Relaxed structures: CuGa2 with Ag on 3 of 7 Cu sites and Al on 5 of 14 Ga sites

The cell and atoms relaxed within their starting symmetry. The learned potential PET-MAD chose the sites of any additives.

The crystal (Ag3Al5Cu4Ga9), relaxed in r2SCAN:
21
Lattice="6.4596 -0.0009 0.0028 1.2909 7.0439 -0.0657 2.5867 2.0894 7.537" pbc="T T T"
Ag 0.025 0.003 0.005
Ga 4.495 1.799 0.56
Ga 7.088 4.577 0.748
Cu 5.21 6.346 1.036
Ga 1.997 1.021 1.598
Al 4.527 4.003 1.804
Cu 2.577 5.622 2.11
Al 7.11 7.321 2.506
Al 1.929 3.245 2.8
Cu 6.461 4.941 3.196
Al 4.518 6.55 3.481
Ga 5.744 2.494 3.78
Cu 3.838 4.213 4.252
Al 8.404 5.92 4.555
Ga 3.264 1.694 4.826
Ag 7.732 3.496 5.373
Ga 5.739 5.345 5.652
Ga 8.396 7.944 6.035
Ag 5.173 2.801 6.461
Ga 3.245 4.693 6.786
Ga 5.899 7.297 7.177
